Relaxed crystal structures

Gd2SnBr2 (P-3m1), relaxed in r2SCAN+rVV10:
{"group": "P-3m1", "cell": {"a": 4.306, "c": 9.875}, "sites": [["Gd", "2d", "1/3", "2/3", 0.1789], ["Sn", "1a", 0, 0, 0], ["Br", "2d", "1/3", "2/3", 0.6524]]}

Gd2SnS4 (I-42d), relaxed in r2SCAN+rVV10:
{"group": "I-42d", "cell": {"a": 8.478, "c": 8.447}, "sites": [["Sn", "4a", 0, 0, 0], ["Gd", "8d", 0.6337, 0.25, 0.125], ["S", "16e", 0.927, 0.1752, 0.3109]]}

Gd2SnS2I4 (P-3m1), relaxed in r2SCAN+rVV10:
{"group": "P-3m1", "cell": {"a": 4.494, "c": 18.012}, "sites": [["Sn", "1a", 0, 0, 0], ["I", "2d", "1/3", "2/3", 0.1027], ["I", "2c", 0, 0, 0.2902], ["Gd", "2d", "1/3", "2/3", 0.4009], ["S", "2d", "1/3", "2/3", 0.5568]]}

Gd2SnS2Br4 (P-3m1), relaxed in r2SCAN+rVV10:
{"group": "P-3m1", "cell": {"a": 4.431, "c": 16.073}, "sites": [["Sn", "1a", 0, 0, 0], ["Br", "2d", "1/3", "2/3", 0.0985], ["Br", "2c", 0, 0, 0.2802], ["Gd", "2d", "1/3", "2/3", 0.3866], ["S", "2d", "1/3", "2/3", 0.5625]]}

Gd2SnO2Cl4 (P-3m1), relaxed in r2SCAN+rVV10:
{"group": "P-3m1", "cell": {"a": 3.904, "c": 15.49}, "sites": [["Sn", "1a", 0, 0, 0], ["Cl", "2d", "1/3", "2/3", 0.1097], ["Cl", "2c", 0, 0, 0.2979], ["Gd", "2d", "1/3", "2/3", 0.4078], ["O", "2d", "1/3", "2/3", 0.5545]]}

Gd2SnO2Br4 (P-3m1), relaxed in r2SCAN+rVV10:
{"group": "P-3m1", "cell": {"a": 3.942, "c": 16.701}, "sites": [["Sn", "1a", 0, 0, 0], ["Br", "2d", "1/3", "2/3", 0.1127], ["Br", "2c", 0, 0, 0.3014], ["Gd", "2d", "1/3", "2/3", 0.415], ["O", "2d", "1/3", "2/3", 0.5508]]}

Gd2SnO2Br4 (Imm2), relaxed in r2SCAN+rVV10:
{"group": "Imm2", "cell": {"a": 3.849, "b": 28.747, "c": 3.899}, "sites": [["Gd", "4d", 0, 0.2905, 0], ["Sn", "2a", 0, 0, 0.204], ["O", "4d", 0, 0.2502, 0.5], ["Br", "4d", 0, 0.1535, 0.0002], ["Br", "4d", 0, 0.4394, 0.0207]]}

Gd2SnO2I4 (I4/mmm), relaxed in r2SCAN+rVV10:
{"group": "I4/mmm", "cell": {"a": 3.965, "c": 32.192}, "sites": [["Sn", "2a", 0, 0, 0], ["I", "4e", 0, 0, 0.4416], ["I", "4e", 0, 0, 0.157], ["Gd", "4e", 0, 0, 0.2848], ["O", "4d", 0, 0.5, 0.25]]}

Gd2SnSe2I4 (P-3m1), relaxed in r2SCAN+rVV10:
{"group": "P-3m1", "cell": {"a": 4.595, "c": 18.07}, "sites": [["Sn", "1a", 0, 0, 0], ["I", "2d", "1/3", "2/3", 0.0992], ["I", "2c", 0, 0, 0.2842], ["Gd", "2d", "1/3", "2/3", 0.3921], ["Se", "2d", "1/3", "2/3", 0.5583]]}

Gd2SnS2I4 (C2/m), relaxed in r2SCAN+rVV10:
{"group": "C2/m", "cell": {"a": 13.48, "b": 4.179, "c": 10.906, "beta": 92.11}, "sites": [["Sn", "2a", 0, 0, 0], ["Gd", "4i", 0.245, 0, 0.3478], ["S", "4i", 0.3483, 0, 0.5581], ["I", "4i", 0.6558, 0, 0.1017], ["I", "4i", 0.9168, 0, 0.2693]]}

Gd2SnO2Cl4 (P4mm), relaxed in r2SCAN+rVV10:
{"group": "P4mm", "cell": {"a": 3.937, "c": 12.795}, "sites": [["O", "2c", 0.5, 0, 0], ["Gd", "1b", 0.5, 0.5, 0.0841], ["Cl", "1a", 0, 0, 0.2037], ["Cl", "1b", 0.5, 0.5, 0.4303], ["Sn", "1a", 0, 0, 0.4599], ["Cl", "1a", 0, 0, 0.6479], ["Cl", "1b", 0.5, 0.5, 0.8089], ["Gd", "1a", 0, 0, 0.9065]]}

Gd2SnO2Br4 (P-3m1), relaxed in r2SCAN:
{"group": "P-3m1", "cell": {"a": 3.97, "c": 17.238}, "sites": [["Sn", "1a", 0, 0, 0], ["Br", "2d", "1/3", "2/3", 0.1089], ["Br", "2c", 0, 0, 0.3078], ["Gd", "2d", "1/3", "2/3", 0.4178], ["O", "2d", "1/3", "2/3", 0.5491]]}
